Relaxed point defects in AsY2Te2K (P-3m1)

Each is one defect in a periodic cell, named by the atoms that it adds and removes. Nearby atoms may have rearranged, and its site needn't be the most stable one. Unless it was free, the lattice is the bulk crystal's, which may come from another functional.

Te in place of one As atom (As19K20Te41Y40, charge +1), relaxed in r2SCAN+rVV10:
120
Lattice="-10.7428 -3.7214 -11.5972 10.7428 -3.7214 -11.5972 -2.1486 -11.1642 11.5972" pbc="T T T"
Te 0 -9.91 -19.799
K -2.145 -11.167 -17.39
K -4.298 -7.439 -17.389
K 0 -7.442 -17.39
Te 0.004 -12.407 -15.009
Te -2.148 -8.684 -15.016
Te 2.151 -8.683 -15.012
Te -4.297 -4.96 -15.01
Te -0.001 -4.959 -15.011
Te 4.299 -4.958 -15.009
Y -2.146 -13.634 -13.227
Y -4.29 -9.919 -13.233
Y 0.002 -9.915 -13.232
Y 4.298 -9.92 -13.227
Y -6.435 -6.206 -13.227
Y -2.142 -6.203 -13.231
Y 2.146 -6.202 -13.23
Y 6.438 -6.204 -13.224
As 0.004 -14.881 -11.598
As -2.148 -11.163 -11.602
As 2.15 -11.162 -11.602
As -4.296 -7.441 -11.601
As 0.002 -7.44 -11.603
As 4.296 -7.442 -11.598
As -6.442 -3.723 -11.599
As -2.147 -3.721 -11.599
As 2.147 -3.722 -11.596
As 6.441 -3.72 -11.595
Y -4.305 -12.387 -9.977
Y 0.012 -12.385 -9.982
Y -6.434 -8.7 -9.976
Y -2.144 -8.678 -9.986
Y 2.146 -8.682 -9.978
Y 6.427 -8.707 -9.971
Y -4.273 -4.962 -9.977
Y -0.002 -4.964 -9.973
Y 4.27 -4.963 -9.973
Y -2.148 -15.984 -9.894
Y -8.469 -5.033 -9.893
Y 8.462 -5.039 -9.892
Te -4.288 -17.373 -8.201
Te -0.009 -17.371 -8.199
Te -6.44 -13.642 -8.186
Te 2.142 -13.646 -8.187
Te -8.59 -9.92 -8.186
Te -4.285 -9.914 -8.192
Te -0.006 -9.921 -8.197
Te 4.289 -9.927 -8.183
Te -2.147 -6.203 -8.186
Te 2.144 -6.204 -8.185
Te -2.146 -13.576 -8.147
Te -6.387 -6.234 -8.144
Te 6.383 -6.237 -8.14
K -4.302 -14.889 -5.794
K 0.003 -14.889 -5.792
K 4.297 -14.892 -5.806
K 2.114 -11.156 -5.824
K 6.45 -11.162 -5.804
K -6.411 -11.143 -5.825
K -2.147 -11.134 -5.776
K -4.263 -7.451 -5.773
K -0.002 -7.473 -5.821
K 4.262 -7.465 -5.772
K -8.6 -7.446 -5.793
K -6.446 -3.715 -5.791
K -2.152 -3.718 -5.805
K 2.153 -3.718 -5.803
Te -8.532 -12.37 -3.457
Te 4.238 -12.373 -3.453
Te -4.293 -12.403 -3.412
Te -0.002 -12.404 -3.411
Te -6.438 -8.68 -3.414
Te -2.143 -8.686 -3.4
Te 2.135 -8.693 -3.404
Te 6.441 -8.688 -3.41
Te -4.291 -4.961 -3.41
Te -0.002 -5.031 -3.449
Te 4.291 -4.966 -3.411
Te -2.139 -1.237 -3.398
Te 2.139 -1.235 -3.396
Y -10.611 -13.569 -1.706
Y 6.32 -13.574 -1.705
Y -0.001 -2.624 -1.703
Y -6.419 -13.644 -1.624
Y -2.147 -13.644 -1.624
Y 2.124 -13.645 -1.62
Y -8.576 -9.901 -1.626
Y -4.295 -9.925 -1.619
Y -0.005 -9.93 -1.61
Y 4.285 -9.908 -1.621
Y -2.161 -6.222 -1.615
Y 2.156 -6.221 -1.62
As -6.445 -11.166 0.001
As -2.151 -11.167 0.006
As 2.147 -11.166 0.004
As 6.443 -11.161 -0.001
As -4.299 -7.445 0.005
As -0.001 -7.444 0.005
As 4.297 -7.443 0
As -2.154 -3.727 0.001
As 2.151 -3.725 0.001
Te 0 0 -0.001
Y -8.587 -12.403 1.627
Y -4.295 -12.405 1.633
Y -0.007 -12.405 1.634
Y 4.286 -12.401 1.631
Y -6.448 -8.687 1.63
Y -2.151 -8.692 1.635
Y 2.141 -8.689 1.636
Y -0.003 -4.973 1.63
Te -6.448 -13.649 3.412
Te -2.148 -13.649 3.414
Te 2.148 -13.648 3.413
Te -4.3 -9.925 3.415
Te -0.001 -9.924 3.419
Te -2.153 -6.2 3.412
K -2.149 -11.165 5.793
K 2.149 -11.168 5.792
K -0.005 -7.44 5.793
Te -2.149 -8.697 8.202

As in place of one Te atom (As21K20Te39Y40, charge -1), relaxed in r2SCAN+rVV10:
120
Lattice="-10.7428 -3.7214 -11.5972 10.7428 -3.7214 -11.5972 -2.1486 -11.1642 11.5972" pbc="T T T"
Te -0.013 -9.935 -19.787
K 0.101 -7.384 -17.513
Te 0.001 -12.408 -15.013
Te -2.127 -8.672 -15.032
Te 2.148 -8.677 -15.024
Te -4.3 -4.961 -15.013
Te 0.004 -4.963 -15.023
Te 4.295 -4.964 -15.024
Y -2.14 -13.662 -13.205
Y -4.286 -9.915 -13.236
Y 0.003 -9.925 -13.236
Y 4.294 -9.922 -13.236
Y -6.455 -6.189 -13.206
Y -2.149 -6.198 -13.237
Y 2.149 -6.201 -13.236
Y 6.448 -6.2 -13.238
As -4.288 -14.887 -11.592
As 0.001 -14.872 -11.604
As -2.146 -11.163 -11.607
As 2.149 -11.163 -11.604
As -8.593 -7.433 -11.593
As -4.293 -7.441 -11.604
As 0.002 -7.441 -11.61
As 4.294 -7.442 -11.609
As -6.435 -3.729 -11.607
Y -4.293 -12.415 -9.983
Y -0.001 -12.41 -9.975
Y -6.454 -8.675 -9.985
Y -2.15 -8.688 -9.984
Y 2.147 -8.686 -9.984
Y 6.442 -8.687 -9.986
Y -4.302 -4.959 -9.976
Y -0.001 -4.962 -9.985
Y 4.297 -4.962 -9.985
Y 8.595 -4.96 -9.977
Y -2.038 -16.196 -9.881
Y -8.597 -4.831 -9.88
As -0.001 -17.366 -8.359
Te -4.312 -17.37 -8.187
Te -6.451 -13.642 -8.199
Te -2.15 -13.634 -8.186
Te 2.15 -13.632 -8.182
Te -8.597 -9.925 -8.197
Te -4.3 -9.923 -8.201
Te 0.002 -9.92 -8.194
Te 4.297 -9.924 -8.198
Te -6.435 -6.209 -8.187
Te -2.142 -6.204 -8.197
Te 2.15 -6.2 -8.196
Te 6.441 -6.205 -8.197
K -0.001 -15.005 -5.915
K -6.549 -3.661 -5.916
K -4.301 -14.889 -5.807
K 4.301 -14.89 -5.806
K -6.447 -11.164 -5.806
K -2.151 -11.169 -5.807
K 2.149 -11.169 -5.8
K 6.449 -11.163 -5.804
K -8.598 -7.442 -5.807
K -4.303 -7.44 -5.807
K 0.004 -7.442 -5.8
K 4.302 -7.442 -5.802
K 8.598 -7.439 -5.805
K -2.154 -3.722 -5.803
K 2.151 -3.717 -5.804
K 6.451 -3.721 -5.805
Te -8.6 -12.41 -3.414
Te -4.307 -12.413 -3.416
Te -0.001 -12.431 -3.439
Te 4.307 -12.412 -3.415
Te -6.457 -8.685 -3.415
Te -2.155 -8.687 -3.42
Te 2.156 -8.681 -3.411
Te 6.459 -8.682 -3.417
Te -4.32 -4.95 -3.438
Te -0.004 -4.954 -3.418
Te 4.302 -4.953 -3.418
Te -2.146 -1.237 -3.414
Te 2.148 -1.233 -3.413
Y -10.741 -13.642 -1.605
Y -6.464 -13.641 -1.607
Y -2.149 -13.644 -1.64
Y 2.152 -13.643 -1.64
Y 6.466 -13.637 -1.608
Y -8.599 -9.942 -1.607
Y -4.313 -9.932 -1.63
Y 0.002 -9.933 -1.645
Y 4.315 -9.927 -1.629
Y -2.158 -6.195 -1.644
Y 2.152 -6.185 -1.628
Y 0.014 -2.469 -1.61
As -4.294 -14.887 -0.009
As 0 -14.887 -0.013
As 4.294 -14.887 -0.011
As -6.453 -11.169 0.003
As -2.15 -11.167 -0.013
As 2.149 -11.165 -0.012
As -4.301 -7.442 -0.013
As -0.005 -7.446 -0.018
As 4.302 -7.44 -0.011
As -2.153 -3.72 -0.009
As -0.012 -0.009 -0.01
Y -4.315 -12.406 1.615
Y -0.002 -12.406 1.609
Y 4.311 -12.405 1.613
Y -6.455 -8.7 1.616
Y -2.149 -8.682 1.606
Y 2.146 -8.681 1.605
Y 0.006 -4.954 1.609
Y -8.71 -12.474 1.722
Te -6.431 -13.651 3.412
Te -2.147 -13.643 3.399
Te 2.147 -13.644 3.398
Te -4.293 -9.923 3.401
Te 0 -9.923 3.397
Te -2.15 -6.204 3.396
K -2.148 -11.166 5.792
K 2.15 -11.167 5.791
K -0.002 -7.441 5.791
Te -2.142 -8.688 8.184

K in place of one Y atom (As20K21Te40Y39, charge -2), relaxed in r2SCAN+rVV10:
120
Lattice="-10.7428 -3.7214 -11.5972 10.7428 -3.7214 -11.5972 -2.1486 -11.1642 11.5972" pbc="T T T"
Te -0.001 -9.94 -19.767
Te -2.346 -6.317 -19.652
Te 2.343 -6.316 -19.653
K -2.155 -11.148 -17.394
K -0.001 -7.419 -17.427
Te -0.012 -12.398 -15.013
Te -2.147 -8.681 -14.999
Te 2.147 -8.681 -15.003
Te -4.295 -4.967 -15
Te -0.002 -4.965 -14.997
Te 4.292 -4.966 -14.997
Y -2.148 -13.671 -13.164
Y -4.295 -9.936 -13.21
Y 0.001 -9.935 -13.214
Y 4.293 -9.924 -13.211
Y -6.455 -6.198 -13.21
Y -2.152 -6.206 -13.213
Y 2.151 -6.202 -13.215
Y 6.457 -6.192 -13.207
As 0.109 -14.824 -11.649
As -2.147 -11.162 -11.59
As 2.159 -11.151 -11.594
As -4.298 -7.446 -11.597
As 0.001 -7.442 -11.594
As 4.301 -7.439 -11.596
As -6.444 -3.724 -11.591
As -2.148 -3.724 -11.594
As 2.146 -3.723 -11.594
As 6.443 -3.72 -11.589
Y -6.454 -8.691 -9.976
Y -2.152 -8.691 -9.965
Y 2.151 -8.689 -9.974
Y 6.444 -8.688 -9.97
Y -4.307 -4.966 -9.967
Y -0.001 -4.963 -9.972
Y 4.3 -4.962 -9.966
Y -4.283 -12.433 -9.947
Y -0.02 -12.436 -9.946
Y -8.609 -4.938 -9.945
Y 8.606 -4.934 -9.944
K -2.15 -16.128 -9.816
Te -6.457 -13.639 -8.171
Te 2.161 -13.641 -8.174
Te -8.598 -9.93 -8.178
Te -4.31 -9.895 -8.19
Te 0.021 -9.891 -8.19
Te 4.294 -9.939 -8.182
Te -6.427 -6.232 -8.189
Te -2.145 -6.197 -8.183
Te 2.149 -6.198 -8.183
Te 6.421 -6.24 -8.189
Te -2.148 -13.421 -8.057
K -8.58 -14.901 -5.798
K -4.277 -14.9 -5.829
K -0.022 -14.901 -5.829
K 4.282 -14.903 -5.799
K -10.742 -11.164 -5.78
K -6.434 -11.165 -5.795
K 2.134 -11.175 -5.792
K 6.445 -11.167 -5.781
K 4.286 -7.461 -5.788
K -8.59 -7.434 -5.795
K -4.282 -7.432 -5.797
K -0.005 -7.441 -5.803
K -2.136 -3.719 -5.786
K 2.138 -3.723 -5.786
K -2.147 -11.059 -5.747
K -6.352 -3.775 -5.747
K 6.35 -3.779 -5.746
Te -8.594 -12.423 -3.417
Te -4.295 -12.41 -3.406
Te -0.005 -12.412 -3.405
Te 4.294 -12.424 -3.415
Te -6.419 -8.668 -3.426
Te -2.15 -8.665 -3.382
Te 2.12 -8.678 -3.421
Te 6.458 -8.678 -3.415
Te -4.276 -4.968 -3.382
Te -0.004 -4.99 -3.417
Te 4.277 -4.977 -3.387
Te -2.162 -1.234 -3.413
Te 2.161 -1.236 -3.414
Y -10.765 -13.634 -1.568
Y -6.455 -13.642 -1.618
Y -2.149 -13.647 -1.619
Y 2.158 -13.64 -1.617
Y 6.469 -13.632 -1.57
Y -8.584 -9.92 -1.639
Y -4.302 -9.929 -1.614
Y 0.004 -9.931 -1.614
Y 4.29 -9.919 -1.637
Y -2.14 -6.195 -1.594
Y 2.144 -6.207 -1.602
Y 0.002 -2.491 -1.633
As 6.339 -11.104 -0.05
As -6.433 -11.168 0.004
As -2.15 -11.163 0.002
As 2.133 -11.165 0.005
As -4.299 -7.452 0.007
As -0.003 -7.451 0.016
As 4.288 -7.44 0.003
As -2.155 -3.736 0.014
As 2.147 -3.734 0.005
As -0.002 -0.125 -0.049
Y -4.301 -12.406 1.622
Y 0 -12.403 1.623
Y -6.452 -8.692 1.621
Y -2.154 -8.69 1.633
Y 2.155 -8.691 1.626
Y 0.002 -4.958 1.629
Y -8.63 -12.41 1.651
Y 4.328 -12.409 1.65
Te -6.408 -13.65 3.405
Te -2.148 -13.645 3.412
Te 2.11 -13.647 3.407
Te -4.298 -9.926 3.419
Te -0.003 -9.922 3.419
Te -2.149 -6.207 3.419
K -2.148 -11.165 5.815
Te -2.146 -8.685 8.21
